Relaxed structures from a DFT study of CH3C(CH)CH3 adsorbed on Al-terminated γ-TiAl(110)

They can include metastable forms and reference structures, such as a clean host or a free molecule. Learned potentials proposed many of the starting structures, and made any amorphous part.

A slab (Al48C4H7Ti36), relaxed in rev-vdW-DF2 with the first 48 atoms held:
95
Lattice="12.1905 0 0 -4.0635 11.2331 0 0 0 25" pbc="T T F"
Al 0 1.404 6
Al 4.064 1.404 6
Al 8.127 1.404 6
Al 0 4.212 6
Al 4.064 4.212 6
Al 8.127 4.212 6
Al 0 7.021 6
Al 4.064 7.021 6
Al 8.127 7.021 6
Al 0 9.829 6
Al 4.064 9.829 6
Al 8.127 9.829 6
Ti 2.032 0 7.404
Ti 6.095 0 7.404
Ti 10.159 0 7.404
Ti 2.032 2.808 7.404
Ti 6.095 2.808 7.404
Ti 10.159 2.808 7.404
Ti -2.032 5.617 7.404
Ti 2.032 5.617 7.404
Ti 6.095 5.617 7.404
Ti -2.032 8.425 7.404
Ti 2.032 8.425 7.404
Ti 6.095 8.425 7.404
Al 0 1.404 8.808
Al 4.064 1.404 8.808
Al 8.127 1.404 8.808
Al 0 4.212 8.808
Al 4.064 4.212 8.808
Al 8.127 4.212 8.808
Al 0 7.021 8.808
Al 4.064 7.021 8.808
Al 8.127 7.021 8.808
Al 0 9.829 8.808
Al 4.064 9.829 8.808
Al 8.127 9.829 8.808
Ti 2.032 0 10.212
Ti 6.095 0 10.212
Ti 10.159 0 10.212
Ti 2.032 2.808 10.212
Ti 6.095 2.808 10.212
Ti 10.159 2.808 10.212
Ti -2.032 5.617 10.212
Ti 2.032 5.617 10.212
Ti 6.095 5.617 10.212
Ti -2.032 8.425 10.212
Ti 2.032 8.425 10.212
Ti 6.095 8.425 10.212
Al -0.016 1.404 11.642
Al 8.133 1.404 11.642
Al -0.012 4.217 11.625
Al 4.065 4.203 11.64
Al 8.132 4.202 11.631
Al 0 7.027 11.636
Al 4.061 7.005 11.63
Al 8.127 7.032 11.625
Al -0.004 9.839 11.636
Al 4.063 9.832 11.629
Al 8.132 9.842 11.623
Al 4.065 1.411 11.661
Ti 6.128 5.602 13.032
Ti 10.13 5.635 13.018
Ti 2.058 8.417 13.036
Ti 6.074 8.423 13.018
Ti -2.036 8.463 13.041
Ti 2.033 0.087 13.134
Ti 1.981 2.792 13.081
Ti 6.117 2.8 13.08
Ti 10.182 2.803 13.071
Ti 2.025 5.584 13.056
Ti 2.043 11.231 13.058
Ti 6.101 11.23 13.064
Al 4.128 4.227 14.343
Al -0.081 4.261 14.336
Al -0.011 7.029 14.349
Al 0.041 9.804 14.345
Al 8.079 9.803 14.313
Al 8.158 1.397 14.377
Al 8.147 4.212 14.358
Al 4.067 7 14.355
Al 8.127 7.039 14.352
Al 4.072 9.823 14.359
Al 4.16 1.367 14.457
Al -0.189 1.367 14.684
C 1.972 1.511 14.89
H 2.09 2.67 14.941
C 1.301 1.313 16.212
H -2.595 10.36 16.303
H 1.161 3.458 16.679
C 1.493 0.011 16.959
C 1.355 2.49 17.174
H 2.487 0.004 17.452
H 2.356 2.564 17.644
H -3.329 11.123 17.747
H 0.618 2.374 17.984

A slab (Al48C4H7Ti36), relaxed in rev-vdW-DF2 with the first 48 atoms held:
95
Lattice="12.1905 0 0 -4.0635 11.2331 0 0 0 25" pbc="T T F"
Al 0 1.404 6
Al 4.064 1.404 6
Al 8.127 1.404 6
Al 0 4.212 6
Al 4.064 4.212 6
Al 8.127 4.212 6
Al 0 7.021 6
Al 4.064 7.021 6
Al 8.127 7.021 6
Al 0 9.829 6
Al 4.064 9.829 6
Al 8.127 9.829 6
Ti 2.032 0 7.404
Ti 6.095 0 7.404
Ti 10.159 0 7.404
Ti 2.032 2.808 7.404
Ti 6.095 2.808 7.404
Ti 10.159 2.808 7.404
Ti -2.032 5.617 7.404
Ti 2.032 5.617 7.404
Ti 6.095 5.617 7.404
Ti -2.032 8.425 7.404
Ti 2.032 8.425 7.404
Ti 6.095 8.425 7.404
Al 0 1.404 8.808
Al 4.064 1.404 8.808
Al 8.127 1.404 8.808
Al 0 4.212 8.808
Al 4.064 4.212 8.808
Al 8.127 4.212 8.808
Al 0 7.021 8.808
Al 4.064 7.021 8.808
Al 8.127 7.021 8.808
Al 0 9.829 8.808
Al 4.064 9.829 8.808
Al 8.127 9.829 8.808
Ti 2.032 0 10.212
Ti 6.095 0 10.212
Ti 10.159 0 10.212
Ti 2.032 2.808 10.212
Ti 6.095 2.808 10.212
Ti 10.159 2.808 10.212
Ti -2.032 5.617 10.212
Ti 2.032 5.617 10.212
Ti 6.095 5.617 10.212
Ti -2.032 8.425 10.212
Ti 2.032 8.425 10.212
Ti 6.095 8.425 10.212
Al -0.002 1.422 11.626
Al 4.066 1.39 11.637
Al 8.133 1.398 11.628
Al 0.003 4.23 11.646
Al 4.072 4.207 11.624
Al 8.123 4.202 11.62
Al 4.063 7.042 11.646
Al 8.118 7.007 11.606
Al 8.12 9.845 11.609
Al 0.006 7.04 11.66
Al 0.012 9.812 11.673
Al 4.059 9.808 11.651
Ti 1.984 0.01 13.045
Ti 10.174 0.01 13.024
Ti 2.047 2.816 13.031
Ti 6.103 2.786 13.034
Ti 10.147 2.821 13.039
Ti 2.094 5.624 13.026
Ti 6.106 5.604 13.014
Ti 10.095 5.612 13.048
Ti -2.142 8.421 12.988
Ti 6.155 8.426 13.018
Ti 2.079 11.225 13.036
Ti 1.996 8.425 13.295
Al 0.027 4.199 14.349
Al -0.004 1.426 14.357
Al 4.072 1.419 14.352
Al 8.145 1.398 14.364
Al 4.089 4.208 14.358
Al 8.113 4.197 14.36
Al -0.104 6.874 14.389
Al 4.165 7.007 14.354
Al 8.108 7.009 14.366
Al 4.16 9.832 14.36
Al 8.111 9.844 14.363
Al -0.131 9.958 14.386
H 2.005 8.408 15.306
C 0.867 8.48 15.345
C 0.403 7.878 16.532
H -1.613 8.697 16.469
H 2.176 6.659 16.804
C -0.917 8.211 17.169
C 1.356 7.097 17.395
H -1.403 7.313 17.583
H 0.839 6.29 17.936
H -0.749 8.905 18.016
H 1.806 7.761 18.157

A slab (Al48C4H7Ti36), relaxed in rev-vdW-DF2 with the first 48 atoms held:
95
Lattice="12.1905 0 0 -4.0635 11.2331 0 0 0 25" pbc="T T F"
Al 0 1.404 6
Al 4.064 1.404 6
Al 8.127 1.404 6
Al 0 4.212 6
Al 4.064 4.212 6
Al 8.127 4.212 6
Al 0 7.021 6
Al 4.064 7.021 6
Al 8.127 7.021 6
Al 0 9.829 6
Al 4.064 9.829 6
Al 8.127 9.829 6
Ti 2.032 0 7.404
Ti 6.095 0 7.404
Ti 10.159 0 7.404
Ti 2.032 2.808 7.404
Ti 6.095 2.808 7.404
Ti 10.159 2.808 7.404
Ti -2.032 5.617 7.404
Ti 2.032 5.617 7.404
Ti 6.095 5.617 7.404
Ti -2.032 8.425 7.404
Ti 2.032 8.425 7.404
Ti 6.095 8.425 7.404
Al 0 1.404 8.808
Al 4.064 1.404 8.808
Al 8.127 1.404 8.808
Al 0 4.212 8.808
Al 4.064 4.212 8.808
Al 8.127 4.212 8.808
Al 0 7.021 8.808
Al 4.064 7.021 8.808
Al 8.127 7.021 8.808
Al 0 9.829 8.808
Al 4.064 9.829 8.808
Al 8.127 9.829 8.808
Ti 2.032 0 10.212
Ti 6.095 0 10.212
Ti 10.159 0 10.212
Ti 2.032 2.808 10.212
Ti 6.095 2.808 10.212
Ti 10.159 2.808 10.212
Ti -2.032 5.617 10.212
Ti 2.032 5.617 10.212
Ti 6.095 5.617 10.212
Ti -2.032 8.425 10.212
Ti 2.032 8.425 10.212
Ti 6.095 8.425 10.212
Al -0.001 1.391 11.643
Al 4.064 1.406 11.633
Al 8.128 1.416 11.629
Al 0 4.204 11.632
Al 4.062 4.205 11.63
Al 8.131 4.23 11.645
Al 0.015 7.009 11.614
Al 4.05 7.014 11.617
Al 8.127 7.035 11.643
Al 0.014 9.843 11.616
Al 4.053 9.836 11.618
Al 8.117 9.807 11.675
Ti 6.103 0.018 13.028
Ti 10.135 0.004 13.034
Ti 2.032 2.796 13.046
Ti 6.102 2.818 13.046
Ti 10.159 2.815 13.045
Ti 2.032 5.598 13.026
Ti 6.069 5.624 13.044
Ti -1.921 8.421 12.995
Ti 2.023 8.427 13.02
Ti 5.991 8.416 13.007
Ti -2.003 5.629 13.065
Ti -2.02 11.221 13.064
Al -0.012 1.4 14.368
Al 4.071 1.407 14.361
Al 8.128 1.411 14.366
Al 0.01 4.204 14.366
Al 4.057 4.207 14.363
Al 8.124 4.227 14.372
Al 0.038 7.012 14.358
Al 4.03 7.014 14.36
Al 8.159 6.983 14.38
Al 0.034 9.842 14.353
Al 4.044 9.838 14.358
Al 8.175 9.859 14.459
C 7.62 8.502 15.895
H 6.526 8.396 15.978
H -1.931 8.644 16.367
C 8.296 7.968 16.972
C -2.42 8.09 17.179
H -1.943 7.098 17.266
H 6.488 7.146 17.844
C 7.561 7.234 18.057
H -2.228 8.614 18.132
H 7.982 6.222 18.186
H 7.692 7.748 19.024

A slab (Al48C4H7Ti36), relaxed in rev-vdW-DF2 with the first 48 atoms held:
95
Lattice="12.1905 0 0 -4.0635 11.2331 0 0 0 25" pbc="T T F"
Al 0 1.404 6
Al 4.064 1.404 6
Al 8.127 1.404 6
Al 0 4.212 6
Al 4.064 4.212 6
Al 8.127 4.212 6
Al 0 7.021 6
Al 4.064 7.021 6
Al 8.127 7.021 6
Al 0 9.829 6
Al 4.064 9.829 6
Al 8.127 9.829 6
Ti 2.032 0 7.404
Ti 6.095 0 7.404
Ti 10.159 0 7.404
Ti 2.032 2.808 7.404
Ti 6.095 2.808 7.404
Ti 10.159 2.808 7.404
Ti -2.032 5.617 7.404
Ti 2.032 5.617 7.404
Ti 6.095 5.617 7.404
Ti -2.032 8.425 7.404
Ti 2.032 8.425 7.404
Ti 6.095 8.425 7.404
Al 0 1.404 8.808
Al 4.064 1.404 8.808
Al 8.127 1.404 8.808
Al 0 4.212 8.808
Al 4.064 4.212 8.808
Al 8.127 4.212 8.808
Al 0 7.021 8.808
Al 4.064 7.021 8.808
Al 8.127 7.021 8.808
Al 0 9.829 8.808
Al 4.064 9.829 8.808
Al 8.127 9.829 8.808
Ti 2.032 0 10.212
Ti 6.095 0 10.212
Ti 10.159 0 10.212
Ti 2.032 2.808 10.212
Ti 6.095 2.808 10.212
Ti 10.159 2.808 10.212
Ti -2.032 5.617 10.212
Ti 2.032 5.617 10.212
Ti 6.095 5.617 10.212
Ti -2.032 8.425 10.212
Ti 2.032 8.425 10.212
Ti 6.095 8.425 10.212
Al 0.003 1.409 11.621
Al 4.059 1.41 11.628
Al 8.123 1.39 11.641
Al -0.006 4.214 11.624
Al 4.063 4.231 11.644
Al 8.128 4.193 11.623
Al 0.001 7.042 11.644
Al 8.135 7.006 11.607
Al 0.006 9.809 11.649
Al 8.136 9.842 11.609
Al 4.06 7.04 11.662
Al 4.047 9.812 11.674
Ti 2.03 0.008 13.02
Ti 6.04 0.001 13.033
Ti 10.204 -0.001 13.046
Ti 2.022 2.828 13.029
Ti 6.084 2.805 13.042
Ti 10.17 2.792 13.033
Ti 1.974 5.629 13.03
Ti 10.141 5.601 13.012
Ti -2.085 8.425 13.015
Ti 6.208 8.419 12.992
Ti 6.162 5.608 13.051
Ti 2.059 8.423 13.298
Al 0.012 1.413 14.354
Al 4.037 1.41 14.366
Al 8.118 1.42 14.35
Al -0.021 4.213 14.353
Al 4.035 4.202 14.354
Al 8.139 4.188 14.36
Al 4.172 6.876 14.39
Al -0.104 7.004 14.354
Al 8.149 7.007 14.37
Al -0.096 9.837 14.364
Al 8.15 9.841 14.36
Al 4.181 9.956 14.383
H 2.055 8.396 15.311
C 3.194 8.476 15.346
C 3.665 7.873 16.53
H 5.674 8.708 16.465
H 1.909 6.628 16.799
C 4.984 8.215 17.166
C 2.719 7.08 17.392
H 5.478 7.32 17.576
H 3.247 6.283 17.937
H 4.811 8.906 18.014
H 2.256 7.739 18.151
